Orthorhombic Sc2HfO from first principles

This crystal was derived from Sc2ZrO (Cmmm; itself a constructed crystal) by replacing Zr by Hf.

Method
We optimised the atoms and lattice with plane-wave r2SCAN, keeping the symmetry. For comparison we relaxed it with the hybrid HSE06.

Computing times, on virtual CPUs of a shared AMD EPYC server
Method | k-points | One run
r2SCAN | 9×9×12 | 58 s on 1 CPU
r2SCAN+rVV10 | 9×9×12 | 36 s on 1 CPU
HISS | 7×7×10 | 41 s on 4 CPUs
HSE06 | 7×7×10 | 40 s on 4 CPUs
One run is the wall time to compute the 4-atom cell from scratch, at fixed geometry with those k-points, plus any analysis of its bands, orbitals and charges, which differs between methods.

The plasma energy is the unscreened one, from the bands' slopes on the Fermi surface, which was sampled on a fine grid of its own, and not on the k-mesh. It is not the plasmon's energy, which is shifted by transitions between bands. Among metals that have been measured, Drude fits to optical data mostly come within 10% of such values for simple and noble metals. They are up to about 40% lower for transition metals and their compounds, and lower still for strongly correlated ones. The mean over directions is a root mean square. Spin-orbit coupling can matter with Hf: in tests on metals with 5d elements, it lowered the plasma energy by 5% typically and 17% at most. The product ρλ of resistivity and mean free path follows from the Fermi surface alone, which was sampled on a fine grid of its own, and not on the k-mesh. It assumes one mean free path λ for all electrons, and gives neither ρ nor λ by itself. The smaller it is, the less resistivity a thin film's or wire's surfaces add. As a guide to real films it is rough: among metals that have been measured, fits to resistivity against thickness match it for some, and are larger for most, at times tenfold. The mean over directions is a harmonic one. Spin-orbit coupling can matter with Hf: in tests on W and Pt, it raised ρλ by 10 to 25%. HSE06 tends to make a metal's bands too wide and its moments too large, so a GGA is often nearer to measurement.

Properties
Method | Formation energy (eV/atom) | Volume per atom (Å³) | Drude plasma energy (mean over directions), in eV | Resistivity times mean free path, ρλ (mean over directions), in 10⁻¹⁶ Ω m²
r2SCAN | −1.552 | 17.26 | 3.82 | 13.4
HSE06 | −1.482 | 17.41 | n/a | n/a

It has no band gap in r2SCAN, and the states at the Fermi level are mainly Sc d and Hf d. It has none in HISS or HSE06 either.

Stability
At 0 K, PBEsol in a DFT program finds no imaginary vibration in a supercell of 144 atoms, though the machine-learned potential SevenNet-0 finds it unstable, with imaginary vibration in a supercell of 64 atoms (down to 184i cm⁻¹).

Structure
data_Sc2HfO
_symmetry_space_group_name_H-M 'Cmmm'
_symmetry_Int_Tables_number 65
_cell_length_a 4.771
_cell_length_b 9.068
_cell_length_c 3.191
_cell_angle_alpha 90
_cell_angle_beta 90
_cell_angle_gamma 90
loop_
_atom_site_label
_atom_site_fract_x
_atom_site_fract_y
_atom_site_fract_z
O1 0 0 0.5
Sc1 0 0.1613 0
Hf1 0 0.5 0.5